Relaxed structures: CsTlClBr

In CsTlClBr, one Tl atom in 8 was replaced by Cd or Pb. All runs used one cell of 32 atoms, in which the atoms and the lattice relaxed.

Cd substituting for Tl in CsTlClBr (P4mm), 1 in 8, spin-polarized, relaxed in PBE (GPAW):
{"group": "I4mm", "cell": {"a": 13.674, "c": 14.627}, "sites": [["Br", "8d", 0, 0.2409, 0.511], ["Br", "8d", 0, 0.252, 0.0095], ["Cd", "2a", 0, 0, 0.5318], ["Cl", "2a", 0, 0, 0.2135], ["Cl", "2a", 0, 0, 0.716], ["Cl", "4b", 0, 0.5, 0.2248], ["Cl", "8c", 0.2498, 0.2498, 0.7265], ["Cs", "8d", 0, 0.2476, 0.2604], ["Cs", "8d", 0, 0.2505, 0.7598], ["Tl", "2a", 0, 0, 0.0153], ["Tl", "4b", 0, 0.5, 0.0229], ["Tl", "8c", 0.2482, 0.2482, 0.523]]}

Pb substituting for Tl in CsTlClBr (P4mm), 1 in 8, relaxed in PBE (GPAW) (doubtful):
{"group": "I4mm", "cell": {"a": 13.715, "c": 14.524}, "sites": [["Br", "8d", 0, 0.2347, 0.5089], ["Br", "8d", 0, 0.2468, 0.0097], ["Cl", "2a", 0, 0, 0.2565], ["Cl", "2a", 0, 0, 0.6982], ["Cl", "4b", 0, 0.5, 0.224], ["Cl", "8c", 0.2495, 0.2495, 0.7269], ["Cs", "8d", 0, 0.2504, 0.7586], ["Cs", "8d", 0, 0.2522, 0.2599], ["Pb", "2a", 0, 0, 0.509], ["Tl", "2a", 0, 0, 0.0428], ["Tl", "4b", 0, 0.5, 0.0199], ["Tl", "8c", 0.2495, 0.2495, 0.0207]]}
